Relaxed surfaces of Sc3TiN3 (Cm)

Miller indices refer to the conventional cell with roughly a = 10.5 Å, b = 3.2 Å, c = 5.4 Å, beta = 102.1°. A slab's termination, or an adsorbate's site, needn't be the most stable one. Unless it was free, the lattice is the bulk crystal's, which may come from another functional.

A (31-1) slab (15 N, 15 Sc and 5 Ti atoms), relaxed in r2SCAN with the first 7 atoms held:
35
Lattice="6.2585 0 0 2.8802 6.2383 0 0 0 24.1525" pbc="T T F"
Sc 2.931 3.185 11.957
N 4.496 4.711 12.025
Sc 3.144 0.022 12.05
N 1.472 1.523 12.059
Sc 6.143 3.103 12.073
N 7.694 4.726 12.064
Ti 3.007 6.166 12.195
Sc 6.096 0.119 7.384
N 7.557 4.663 7.534
Sc 3.07 0.014 7.641
N 1.403 1.625 7.587
N 4.633 1.626 7.552
Sc 2.95 3.16 7.615
Ti 6.239 3.068 7.773
Sc 4.538 1.635 9.728
Sc 1.467 1.545 9.84
N 6.118 3.147 9.799
N 3.03 3.18 9.785
Sc 7.646 4.726 9.814
N 5.961 6.219 9.778
Ti 4.624 4.603 9.91
Sc 7.573 4.758 14.234
N 0.039 0.003 14.292
N 3.204 0.043 14.329
Sc 1.544 1.562 14.279
N 6.13 3.068 14.334
Sc 4.547 4.651 14.305
Ti 4.731 1.493 14.411
Sc 3.081 0.05 16.505
N 1.63 1.604 16.548
Ti 3.247 2.966 16.488
Sc 6.207 3.067 16.485
Sc 2.96 6.22 16.471
N 4.682 1.556 16.554
N 4.481 4.577 16.56

A (001) slab (9 N, 9 Sc and 3 Ti atoms), relaxed in r2SCAN with the first 7 atoms held:
21
Lattice="3.1742 0 0 1.5871 5.2593 0 0 0 29.2191" pbc="T T F"
Ti 1.587 2.75 12.721
N 3.174 3.996 13.262
Sc 3.174 0.265 13.929
N 1.587 1.723 14.541
Sc 3.174 3.14 15.262
N 1.587 4.596 15.973
Sc 1.587 0.688 16.499
Ti 1.587 1.575 7.621
N 3.174 2.767 7.997
Sc 1.587 4.309 8.602
N 1.587 0.549 9.254
Sc 3.174 1.983 10.076
N 1.587 3.446 10.686
Sc 3.174 4.782 11.226
Ti 1.587 3.906 17.987
N 3.174 5.141 18.532
Sc 3.174 1.451 19.168
N 1.587 2.875 19.872
Sc 3.174 4.329 20.535
N 3.174 0.566 21.171
Sc 1.587 1.79 21.744

A (101) slab (15 N, 15 Sc and 5 Ti atoms), relaxed in r2SCAN with the first 7 atoms held:
35
Lattice="3.1742 0 0 0 12.8005 0 0 0 23.6837" pbc="T T F"
N 0 0.009 11.781
Sc 1.587 4.665 11.825
N 0 9.561 11.845
Sc 1.587 11.229 11.823
Sc 1.587 1.597 11.855
N 0 3.217 11.903
Ti 1.587 8.204 11.864
Sc 1.587 1.415 7.5
N 0 6.325 7.504
Sc 1.587 8.03 7.548
N 0 9.621 7.492
Sc 1.587 11.151 7.516
N 0 12.793 7.535
Ti 1.587 5.068 7.691
N 1.587 1.547 9.634
N 1.587 4.818 9.612
Ti 0 0.183 9.71
Sc 0 3.191 9.664
N 1.587 8.032 9.724
Sc 0 9.489 9.682
Sc 0 6.444 9.77
Ti 0 3.382 13.984
N 1.587 4.753 14.02
Sc 0 6.423 13.968
N 1.587 8.013 14.008
Sc 0 9.586 14.02
Sc 0 12.721 13.96
N 1.587 11.238 14.071
Ti 1.587 11.5 16.045
Sc 1.587 1.683 16.097
N 0 3.184 16.111
Sc 1.587 4.763 16.135
N 0 6.423 16.208
Sc 1.587 7.827 16.173
N 0 12.72 16.228

A (201) slab (12 N, 12 Sc and 4 Ti atoms), relaxed in r2SCAN with the first 12 atoms held:
28
Lattice="3.1742 0 0 1.5871 8.2953 0 0 0 27.3801" pbc="T T F"
N 1.587 1.323 11.244
Sc 1.587 8.043 11.621
N 3.174 6.49 11.964
Sc 1.587 4.976 12.418
N 3.174 3.371 12.874
Ti 1.587 2.066 13.247
Sc 3.174 6.935 14.133
N 1.587 5.557 14.586
Sc 3.174 3.981 14.962
N 1.587 2.429 15.306
Sc 3.174 0.915 15.759
N 3.174 7.605 16.215
Sc 1.587 6.68 7.481
N 3.174 5.351 7.922
Sc 1.587 3.78 8.297
N 3.174 2.354 8.702
Sc 1.587 0.795 9.033
N 1.587 7.445 9.477
Ti 3.174 6.14 9.921
Sc 3.174 2.702 10.816
Ti 1.587 6.29 16.551
Sc 1.587 2.894 17.431
N 3.174 1.464 17.983
Sc 3.174 8.125 18.339
N 1.587 6.579 18.608
Sc 3.174 5.179 19.03
Ti 3.175 2.421 19.712
N 1.588 3.567 19.661
